Relaxed structures: Hf3TaAl2C2

One point defect at a time was put into Hf3TaAl2C2: Hf vacancy (site 1 of 3); C interstitial. The perfect cell has 32 atoms. Its lattice was held, and the atoms relaxed.

A neutral Hf vacancy (site 1 of 3) in Hf3TaAl2C2 (P3m1), 32-atom cell, relaxed in r2SCAN:
{"group": "P3m1", "cell": {"a": 6.41, "c": 14.266}, "sites": [["Al", "1a", 0, 0, 0.8352], ["Al", "1b", "1/3", "2/3", 0.3265], ["Al", "3d", 0.0089, 0.5044, 0.8363], ["Al", "3d", 0.3411, 0.1705, 0.3267], ["C", "1c", "2/3", "1/3", 0.0872], ["C", "1c", "2/3", "1/3", 0.5808], ["C", "3d", 0.1604, 0.3208, 0.0934], ["C", "3d", 0.1661, 0.3321, 0.5805], ["Hf", "1a", 0, 0, 0.4897], ["Hf", "1b", "1/3", "2/3", 0.6682], ["Hf", "3d", 0.332, 0.166, 0.0004], ["Hf", "3d", 0.3334, 0.1667, 0.6694], ["Hf", "3d", 0.5, 0, 0.4919], ["Ta", "1a", 0, 0, 0.177], ["Ta", "3d", 0.0092, 0.5046, 0.1685]]}

A neutral Hf vacancy (site 1 of 3) in Hf3TaAl2C2 (P3m1), 32-atom cell, relaxed in PBEsol:
{"group": "P3m1", "cell": {"a": 6.373, "c": 14.217}, "sites": [["Al", "1a", 0, 0, 0.8354], ["Al", "1b", "1/3", "2/3", 0.3268], ["Al", "3d", 0.006, 0.503, 0.836], ["Al", "3d", 0.3395, 0.1697, 0.3268], ["C", "1c", "2/3", "1/3", 0.0877], ["C", "1c", "2/3", "1/3", 0.5808], ["C", "3d", 0.1612, 0.3224, 0.0928], ["C", "3d", 0.1661, 0.3322, 0.5805], ["Hf", "1a", 0, 0, 0.4902], ["Hf", "1b", "1/3", "2/3", 0.6681], ["Hf", "3d", 0.3319, 0.166, 0.0008], ["Hf", "3d", 0.3332, 0.1666, 0.6692], ["Hf", "3d", 0.5001, 0.0002, 0.4921], ["Ta", "1a", 0, 0, 0.1766], ["Ta", "3d", 0.0083, 0.5042, 0.1685]]}

A neutral C interstitial in Hf3TaAl2C2 (P3m1), 32-atom cell, relaxed in r2SCAN:
{"group": "P3m1", "cell": {"a": 6.41, "c": 14.266}, "sites": [["Al", "1a", 0, 0, 0.3291], ["Al", "1c", "2/3", "1/3", 0.8346], ["Al", "3d", 0.1651, 0.3303, 0.8353], ["Al", "3d", 0.5022, 0.0045, 0.3281], ["C", "1b", "1/3", "2/3", 0.1001], ["C", "1b", "1/3", "2/3", 0.5804], ["C", "1b", "1/3", "2/3", 0.901], ["C", "3d", 0.3325, 0.1662, 0.0902], ["C", "3d", 0.3327, 0.1663, 0.5809], ["Hf", "1a", 0, 0, 0.6717], ["Hf", "1a", 0, 0, 0.9997], ["Hf", "1c", "2/3", "1/3", 0.4915], ["Hf", "3d", 0.0066, 0.5033, 0.9978], ["Hf", "3d", 0.1662, 0.3325, 0.4915], ["Hf", "3d", 0.5003, 0.0007, 0.6685], ["Ta", "1c", "2/3", "1/3", 0.1722], ["Ta", "3d", 0.1652, 0.3303, 0.1747]]}

A neutral C interstitial in Hf3TaAl2C2 (P3m1), 32-atom cell, relaxed in PBEsol:
{"group": "P3m1", "cell": {"a": 6.373, "c": 14.217}, "sites": [["Al", "1a", 0, 0, 0.3293], ["Al", "1c", "2/3", "1/3", 0.8349], ["Al", "3d", 0.1644, 0.3288, 0.8348], ["Al", "3d", 0.5016, 0.0031, 0.3284], ["C", "1b", "1/3", "2/3", 0.099], ["C", "1b", "1/3", "2/3", 0.5804], ["C", "1b", "1/3", "2/3", 0.9008], ["C", "3d", 0.3324, 0.1662, 0.0901], ["C", "3d", 0.3328, 0.1664, 0.5809], ["Hf", "1a", 0, 0, 0.6714], ["Hf", "1a", 0, 0, 0.9999], ["Hf", "1c", "2/3", "1/3", 0.4918], ["Hf", "3d", 0.0062, 0.5031, 0.9982], ["Hf", "3d", 0.1663, 0.3326, 0.4919], ["Hf", "3d", 0.5002, 0.0004, 0.6685], ["Ta", "1c", "2/3", "1/3", 0.1722], ["Ta", "3d", 0.1652, 0.3304, 0.1744]]}
